Relaxed surfaces of Hf3ZrO (R-3)

Miller indices refer to the conventional cell with roughly a = 11.2 Å, c = 15.4 Å. A slab's termination, or an adsorbate's site, needn't be the most stable one. Unless it was free, the lattice is the bulk crystal's, which may come from another functional.

A (11-23) slab (54 Hf, 18 O and 18 Zr atoms), relaxed in r2SCAN with the first 30 atoms held:
90
Lattice="8.2372 0 0 -0.6274 17.8379 0 0 0 25.1162" pbc="T T F"
Hf 6.181 0.88 11.287
Zr 7.432 3.839 11.317
Hf 0.497 6.773 11.272
Zr 1.702 9.805 11.286
Hf 3.043 12.817 11.284
Zr 4.273 15.776 11.305
O 3.805 8.919 11.59
Zr 3.337 2.061 11.876
Hf 4.566 5.021 11.897
Zr 5.908 8.033 11.895
Hf 7.113 11.065 11.909
Zr 0.178 13.998 11.864
Hf 1.428 16.957 11.894
Hf 2.999 7.503 13.109
Hf 4.24 10.472 13.126
Hf 0.468 1.547 13.166
Hf 1.795 4.551 13.155
Hf 5.564 13.399 13.19
Hf 6.812 16.428 13.162
O 6.644 0.68 13.49
O 3.805 3.648 13.477
O 0.966 6.616 13.463
O 3.491 12.567 13.477
O 7.61 12.567 13.477
Hf 5.815 2.744 13.798
Hf 7.142 5.749 13.787
Hf 0.17 8.705 13.791
Hf 1.418 11.735 13.763
Hf 2.743 14.662 13.827
Hf 3.984 17.631 13.844
Zr 2.467 2.498 7.605
Hf 3.706 5.466 7.648
Hf 0.518 17.339 7.643
Zr 4.999 8.424 7.692
Hf 6.319 11.353 7.664
Zr 7.554 14.288 7.697
O 4.45 1.611 7.942
Zr 6.485 0.76 8.08
Zr 0.885 6.67 8.137
Hf 7.819 3.695 8.248
Hf 2.052 9.65 8.196
Zr 3.408 12.54 8.155
Hf 4.703 15.539 8.237
Hf 3.658 0.166 9.248
Hf 4.937 3.177 9.282
Hf 6.201 6.119 9.404
Hf 7.475 9.096 9.385
Hf 0.511 12.07 9.391
Hf 1.789 15.082 9.352
O 0.032 5.262 9.682
O 3.836 14.171 9.672
O 0.966 17.166 9.744
O 4.135 5.265 9.768
O 6.666 11.194 9.793
Hf 0.769 1.417 9.982
Hf 2.078 4.409 10.007
Hf 3.351 7.371 10.029
Hf 4.605 10.319 10.034
Hf 5.856 13.264 10.025
Hf 7.118 16.321 9.977
Hf 3.041 2.267 15.043
Hf 5.544 8.19 15.025
Hf -0.105 14.049 15.035
Zr 4.288 5.231 15.105
Zr 6.793 11.114 15.135
Zr 1.051 17.145 15.082
O 3.14 16.23 15.396
Zr 2.654 9.358 15.641
Hf 7.015 0.519 15.711
Zr 0.139 3.488 15.65
Hf 1.373 6.452 15.697
Hf 3.877 12.398 15.693
Zr 5.302 15.328 15.714
Hf 4.198 0 16.81
Hf 6.731 5.913 16.816
Hf -0.241 8.865 16.817
Hf 2.329 14.797 16.806
Hf 5.649 2.812 16.98
Hf 1.275 11.814 16.963
O 3.215 10.932 17.143
O 7.628 1.987 17.172
Hf 2.69 4.1 17.34
Hf 6.555 13.075 17.335
Hf -0.491 15.976 17.34
Hf 1.315 1.312 17.437
O 3.559 2.001 17.376
Hf 3.922 7.156 17.38
O 6.061 7.99 17.395
O 0.425 13.857 17.36
Hf 5.039 10.021 17.454

A (2-1-16) slab (90 Hf, 30 O and 30 Zr atoms), relaxed in r2SCAN with the first 56 atoms held:
150
Lattice="13.9003 0 0 -4.8813 17.1685 0 0 0 26.6127" pbc="T T F"
Zr 4.629 4.851 11.347
Zr 7.601 10.6 11.328
Zr -3.252 16.343 11.34
Hf 3.115 2.018 11.369
Hf 6.101 7.703 11.408
Hf 9.151 13.51 11.376
Hf 10.038 0.246 11.741
Hf 0.636 8.746 11.723
Hf 11.607 3.049 11.78
Hf -0.791 5.895 11.751
Hf 2.169 11.65 11.765
Hf 3.669 14.495 11.767
O 4.138 6.954 12.145
O 8.647 15.538 12.145
Hf 6.106 2.258 12.525
Hf 9.066 8.013 12.539
Hf 10.568 10.859 12.511
Hf -1.762 13.662 12.55
Hf -0.275 16.582 12.523
Hf 7.639 5.162 12.567
Hf 13.025 0.398 12.914
Hf 2.174 6.205 12.882
Zr 3.646 9.057 12.943
Hf 5.161 11.89 12.921
Zr 0.674 3.308 12.962
Zr 6.646 14.733 12.95
O 11.088 1.477 13.306
O 0.2 7.197 13.29
O 8.647 10.062 13.306
O 3.194 12.927 13.323
Hf 9.151 2.557 13.699
Zr 10.648 5.39 13.662
Hf -1.767 8.234 13.691
Zr -0.252 11.067 13.67
Hf 1.22 13.918 13.73
Zr 2.72 16.815 13.65
Hf -4.245 14.961 14.045
Hf 2.169 0.697 14.087
Hf 3.669 3.542 14.09
Hf 5.156 6.461 14.063
Hf 6.726 9.265 14.102
Hf 8.228 12.11 14.074
O 8.647 4.585 14.468
O -0.744 13.169 14.468
Hf -0.275 5.629 14.846
Hf 1.225 8.473 14.848
Hf 5.687 17.074 14.833
Hf 12.138 2.709 14.872
Hf 2.758 11.378 14.89
Hf 4.185 14.228 14.861
Hf 5.161 0.937 15.244
Hf 8.144 6.614 15.237
Hf -2.707 12.42 15.205
Zr 6.646 3.78 15.273
Zr 9.693 9.523 15.285
Zr -1.235 15.272 15.266
O 8.707 11.823 7.777
Hf 8.016 1.228 8.03
Hf -1.289 9.848 8.034
Hf 9.54 4.148 8.12
Hf 11.028 6.944 8.132
Hf 1.662 15.546 8.141
Hf 0.171 12.698 8.182
Hf 6.958 11.015 8.34
Zr 2.532 2.275 8.429
Hf 3.935 5.255 8.407
Zr 8.601 13.815 8.412
Hf -4.009 16.794 8.406
Zr 5.565 7.998 8.453
O -0.441 14.839 8.579
O 12.9 0.572 8.805
O 2.025 6.221 8.789
O 5.038 11.936 8.834
Zr 12.393 4.449 9.049
Hf 0.18 7.257 9.038
Zr 1.569 10.131 9.035
Zr 4.567 15.86 9.037
Hf 11 1.489 9.059
Hf 3.159 12.957 9.062
Hf 10.02 11.253 9.327
Hf 5.508 2.557 9.438
Hf -0.834 16.87 9.44
Hf 7.018 5.454 9.479
Hf 8.499 8.302 9.504
Hf -2.314 14.061 9.484
O 9.024 0.746 9.88
O -0.36 9.31 9.886
Hf 0.026 1.853 10.201
Hf 1.53 4.648 10.171
Hf 3.117 7.485 10.214
Hf 4.563 10.35 10.204
Hf 6.106 13.252 10.193
Hf 7.619 16.125 10.246
Hf 7.042 0.018 10.566
Zr 8.519 2.828 10.608
Hf 10.023 5.684 10.626
Zr -2.366 8.521 10.594
Hf -0.899 11.344 10.595
Zr 0.695 14.278 10.65
O 5.078 0.96 10.977
O -0.362 3.852 11.02
O 8.088 6.705 11.027
O -2.796 12.434 10.978
O 6.178 7.682 15.612
O 9.2 13.413 15.587
O 3.756 16.283 15.602
O 3.197 1.974 15.655
Zr 13.671 0.119 16.023
Zr 2.706 5.835 15.963
Hf 4.284 8.781 16.01
Zr 5.742 11.602 16.008
Hf 7.267 14.441 15.987
Hf 1.246 2.932 16.053
Hf 8.273 1.144 16.403
Hf 9.701 4.057 16.372
Hf 11.185 6.893 16.415
Hf -1.171 9.758 16.408
Hf 0.268 12.621 16.393
Hf 1.868 15.481 16.447
O 13.153 2.216 16.724
O 3.754 10.811 16.735
Hf 5.719 6.096 17.144
Hf 7.269 8.933 17.149
Hf 8.781 11.817 17.126
Hf -3.617 14.651 17.118
Hf 4.249 3.282 17.154
Hf 2.817 0.43 17.308
Hf 0.252 7.168 17.549
Hf 11.177 1.485 17.554
Zr -1.165 4.277 17.572
Zr 1.833 9.983 17.588
Hf 3.208 12.861 17.575
Zr 4.897 15.689 17.565
O 9.302 2.439 17.804
O -1.624 8.151 17.793
O 1.339 13.87 17.822
O 3.84 5.283 18.034
Zr 5.756 0.691 18.212
Hf 7.454 3.425 18.207
Zr 8.709 6.341 18.156
Hf 10.417 9.172 18.238
Zr -2.22 12.027 18.156
Hf -0.519 14.949 18.239
Hf 3.229 7.426 18.44
Hf 1.737 4.58 18.47
Hf 6.261 13.177 18.484
Hf 7.743 15.976 18.483
Hf 0.216 1.756 18.592
Hf 4.729 10.253 18.569
O -0.837 16.827 18.848

A (11-20) slab (72 Hf, 24 O and 24 Zr atoms), relaxed in r2SCAN:
120
Lattice="12.0847 0 0 -1.7107 16.3853 0 0 0 26.1967" pbc="T T F"
O 2.801 3.937 7.659
O 8.841 3.969 7.688
Zr 8.857 2.044 8.535
Hf 2.843 2.094 8.507
Zr 4.53 4.787 8.503
Hf 10.519 4.761 8.515
Zr 0.251 7.496 8.46
Hf 6.214 7.551 8.533
Hf 1.969 10.296 8.545
Zr -0.559 15.619 8.473
Hf 5.397 15.711 8.545
Zr 8.02 10.268 8.585
Zr 3.699 12.917 8.553
Hf 9.677 12.97 8.562
Hf 1.489 4.718 9.094
Hf 7.603 4.848 9.128
Hf -1.048 10.249 9.444
Hf 4.986 10.219 9.443
Hf 6.731 12.947 9.44
Hf 0.68 12.957 9.436
Hf 2.419 15.669 9.436
Hf 8.457 15.671 9.42
Hf -0.174 2.039 9.452
Hf 5.843 2.045 9.466
Hf 3.204 7.502 9.477
Hf 9.299 7.512 9.451
O 3.879 1.36 10.292
O -0.414 4.112 10.267
O 7.333 6.84 10.263
O -0.847 8.212 10.281
O 3.004 9.586 10.317
O 10.778 12.29 10.32
O 6.483 15.02 10.29
O -1.69 16.372 10.269
Hf 1.936 0.675 11.195
Hf 3.615 3.397 11.243
Hf -0.605 6.169 11.167
Hf 5.426 6.151 11.248
Hf 1.046 8.922 11.213
Hf 10.579 14.355 11.211
Hf 7.99 0.657 11.27
Hf 9.741 3.431 11.275
Hf 7.115 8.862 11.28
Hf 2.778 11.591 11.3
Hf 8.879 11.628 11.321
Hf 4.557 14.345 11.283
Zr 6.66 3.429 12.093
Hf 0.69 3.465 12.092
Hf 8.435 6.089 12.068
Zr 2.36 6.187 12.124
Hf 7.58 14.285 12.138
Hf 4.966 0.695 12.181
Zr 10.97 0.715 12.17
Hf 4.104 8.876 12.19
Zr 10.092 8.896 12.19
Zr 5.798 11.623 12.169
Hf -0.174 11.659 12.181
Zr 1.514 14.374 12.181
O 2.588 4.097 13.064
O 8.635 4.099 13.059
O 1.744 12.289 13.133
O 7.782 12.287 13.138
Zr 2.818 2.011 14.016
Hf 4.505 4.726 14.016
Zr 10.619 4.763 14.028
Hf 0.228 7.509 14.006
Zr 6.324 7.489 14.007
Hf -0.634 15.691 14.015
Zr 5.446 15.671 14.027
Hf 8.836 2.1 14.059
Zr 1.972 10.199 14.073
Hf 7.981 10.296 14.129
Hf 3.642 12.921 14.105
Zr 9.757 12.956 14.104
Hf 11.86 2.04 14.914
Hf 1.554 4.794 14.897
Hf 7.537 4.757 14.876
Hf 9.301 7.523 14.917
Hf 10.99 10.234 14.949
Hf 6.675 12.955 14.922
Hf 8.426 15.728 14.927
Hf 5.837 2.031 14.986
Hf 3.285 7.463 14.984
Hf 4.937 10.216 15.03
Hf 0.716 12.988 14.953
Hf 2.396 15.711 15.002
O 6.022 0.013 15.928
O 9.933 1.365 15.907
O 5.639 4.096 15.877
O 1.327 6.799 15.88
O 5.179 8.173 15.915
O 9.083 9.545 15.934
O 4.746 12.273 15.929
O 0.453 15.025 15.904
Hf 1.128 8.884 16.719
Hf 7.117 8.873 16.746
Hf 4.506 14.346 16.745
Hf 10.573 14.34 16.731
Hf 1.912 0.716 16.761
Hf 7.96 0.714 16.777
Hf 3.652 3.428 16.761
Hf 9.686 3.438 16.757
Hf 5.38 6.136 16.753
Hf 11.43 6.167 16.753
Hf 8.814 11.537 17.069
Hf 2.843 11.668 17.102
Hf 6.739 3.415 17.635
Zr 0.632 3.468 17.644
Zr 8.396 6.118 17.611
Hf 11.019 0.674 17.651
Zr 4.891 0.767 17.723
Hf 2.363 6.089 17.652
Hf 10.202 8.835 17.664
Zr 4.08 8.89 17.737
Zr -0.198 11.598 17.694
Hf 5.897 11.625 17.682
Hf 1.489 14.292 17.689
Zr 7.559 14.341 17.662
O 1.53 12.449 18.538
O 7.575 12.417 18.508
